Relaxed surfaces of NiFe8 (I4/mmm)

Miller indices refer to the conventional cell with roughly a = 8.6 Å, c = 2.9 Å. A slab's termination, or an adsorbate's site, needn't be the most stable one. Unless it was free, the lattice is the bulk crystal's, which may come from another functional.

A (110) slab (16 Fe and 2 Ni atoms, net moment 45.6 μB), relaxed in r2SCAN with the first 9 atoms held:
18
Lattice="2.8489 0 0 1.4245 6.0597 0 0 0 24.2402" pbc="T T F"
Fe 0 0 5.832
Fe 1.424 2.019 5.847
Fe 2.849 4.04 5.847
Fe 1.424 0 7.83
Fe 2.849 2.023 7.845
Fe 1.424 4.037 7.845
Ni 0 0 9.861
Fe 1.424 2.02 9.861
Fe 2.849 4.04 9.861
Fe 1.424 0 11.875
Fe 2.849 2.02 11.877
Fe 1.424 4.039 11.877
Fe 0 0 13.913
Fe 1.424 2.029 13.909
Fe 2.849 4.03 13.909
Ni 1.424 0 15.82
Fe 2.849 1.993 15.937
Fe 1.424 4.066 15.937

A (110) slab with O added as an adsorbate (48 Fe, 6 Ni and 1 O atoms, net moment 138.3 μB), relaxed in r2SCAN with the first 27 atoms held:
55
Lattice="4.2734 6.0597 0 -4.2734 6.0597 0 0 0 24.2402" pbc="T T F"
Fe 0 1.994 5.8
Fe -1.424 4.066 5.8
Fe 1.424 4.066 5.8
Fe -1.424 8.053 5.8
Fe 1.424 8.053 5.8
Fe 0 10.126 5.8
Ni -2.849 6.06 5.917
Ni 0 6.06 5.917
Ni 2.849 6.06 5.917
Fe 0 0 7.823
Fe -1.424 2.029 7.829
Fe 1.424 2.029 7.829
Fe 0 4.03 7.829
Fe -1.424 6.06 7.823
Fe 1.424 6.06 7.823
Fe 0 8.089 7.829
Fe -1.424 10.09 7.829
Fe 1.424 10.09 7.829
Fe 0 2.019 9.861
Fe -1.424 4.04 9.861
Fe 1.424 4.04 9.861
Fe -2.849 6.06 9.86
Fe 0 6.06 9.86
Fe 2.849 6.06 9.86
Fe -1.424 8.079 9.861
Fe 1.424 8.079 9.861
Fe 0 10.1 9.861
Fe 0 4.043 11.868
Ni -1.428 6.058 11.884
Ni 1.428 6.058 11.884
Fe -2.846 8.072 11.879
Fe 0 8.073 11.877
Fe 2.846 8.072 11.879
Fe -1.42 10.102 11.874
Fe 1.42 10.102 11.874
Ni 0 12.117 11.889
Fe 0 2.013 13.885
Fe -1.426 4.027 13.88
Fe 1.426 4.027 13.88
Fe -2.858 6.05 13.919
Fe 0 6.058 13.89
Fe 2.858 6.05 13.919
Fe -1.428 8.077 13.912
Fe 1.428 8.077 13.912
Fe 0 10.094 13.903
Fe 0 4.037 15.854
Fe -1.41 6.02 15.881
Fe 1.41 6.02 15.881
Fe 0 8.059 15.92
Fe -1.432 10.045 15.882
Fe 1.432 10.045 15.882
Fe -2.839 8.045 15.957
Fe 2.839 8.045 15.957
Fe 0 12.004 16.022
O 0 1.478 17.057

A (110) slab with O added as an adsorbate (48 Fe, 6 Ni and 1 O atoms, net moment 138.6 μB), relaxed in r2SCAN with the first 27 atoms held:
55
Lattice="4.2734 6.0597 0 -4.2734 6.0597 0 0 0 24.2402" pbc="T T F"
Fe 0 0 5.832
Fe -1.424 2.019 5.847
Fe 1.424 2.019 5.847
Fe -2.849 4.04 5.847
Fe 0 4.04 5.847
Fe 2.849 4.04 5.847
Fe -1.424 6.06 5.832
Fe 1.424 6.06 5.832
Fe 0 8.079 5.847
Fe 0 2.023 7.845
Fe -1.424 4.037 7.845
Fe 1.424 4.037 7.845
Fe -2.849 6.06 7.83
Fe 0 6.06 7.83
Fe 2.849 6.06 7.83
Fe -1.424 8.082 7.845
Fe 1.424 8.082 7.845
Fe 0 10.097 7.845
Ni 0 0 9.861
Fe -1.424 2.02 9.861
Fe 1.424 2.02 9.861
Fe -2.849 4.04 9.861
Fe 0 4.04 9.861
Fe 2.849 4.04 9.861
Ni -1.424 6.06 9.861
Ni 1.424 6.06 9.861
Fe 0 8.079 9.861
Fe 0.002 2.025 11.88
Fe -1.424 4.041 11.883
Fe 1.422 4.04 11.885
Fe -2.844 6.062 11.871
Fe -0.005 6.062 11.871
Fe 2.849 6.063 11.862
Fe -1.424 8.083 11.888
Fe 1.423 8.084 11.88
Fe 0.002 10.1 11.885
Fe -1.424 2.035 13.904
Fe 0.007 4.029 13.925
Fe -4.268 6.056 13.884
Fe -1.424 6.057 13.915
Fe 1.419 6.056 13.884
Fe -2.836 8.09 13.927
Fe -0.013 8.09 13.927
Fe -1.424 10.094 13.911
Fe 1.418 10.089 13.925
Ni -2.88 6.031 15.803
Ni 0.031 6.031 15.803
Ni 2.849 6.082 15.769
Fe -0.033 1.978 15.918
Fe -1.424 4.074 15.95
Fe 1.458 8.038 15.918
Fe 1.402 4.035 16.021
Fe 0.022 10.095 16.021
Fe -1.424 7.927 16.061
O -1.424 9.516 17.092

A (110) slab (48 Fe and 6 Ni atoms, net moment 138.5 μB), relaxed in r2SCAN with the first 27 atoms held:
54
Lattice="4.2734 6.0597 0 -4.2734 6.0597 0 0 0 24.2402" pbc="T T F"
Fe 0 1.994 5.8
Fe -1.424 4.066 5.8
Fe 1.424 4.066 5.8
Fe -1.424 8.053 5.8
Fe 1.424 8.053 5.8
Fe 0 10.126 5.8
Ni -2.849 6.06 5.917
Ni 0 6.06 5.917
Ni 2.849 6.06 5.917
Fe 0 0 7.823
Fe -1.424 2.029 7.829
Fe 1.424 2.029 7.829
Fe 0 4.03 7.829
Fe -1.424 6.06 7.823
Fe 1.424 6.06 7.823
Fe 0 8.089 7.829
Fe -1.424 10.09 7.829
Fe 1.424 10.09 7.829
Fe 0 2.019 9.861
Fe -1.424 4.04 9.861
Fe 1.424 4.04 9.861
Fe -2.849 6.06 9.86
Fe 0 6.06 9.86
Fe 2.849 6.06 9.86
Fe -1.424 8.079 9.861
Fe 1.424 8.079 9.861
Fe 0 10.1 9.861
Fe -2.849 4.04 11.874
Fe 0 4.04 11.874
Fe 2.849 4.04 11.874
Ni -1.425 6.055 11.886
Ni 1.425 6.055 11.886
Fe -2.849 8.069 11.876
Fe 0 8.068 11.876
Fe 2.849 8.069 11.876
Ni 0 12.114 11.887
Fe 0 2.014 13.896
Fe -1.424 4.026 13.893
Fe 1.424 4.026 13.893
Fe -2.849 6.049 13.912
Fe 0 6.05 13.911
Fe 2.849 6.049 13.912
Fe -1.425 8.074 13.898
Fe 1.425 8.074 13.898
Fe 0 10.086 13.894
Fe 0 4.028 15.891
Fe -1.425 6.045 15.913
Fe 1.425 6.045 15.913
Fe -2.849 8.065 15.9
Fe 0 8.065 15.901
Fe 2.849 8.065 15.9
Fe -1.425 10.086 15.89
Fe 1.425 10.086 15.89
Fe 0 12.102 15.921
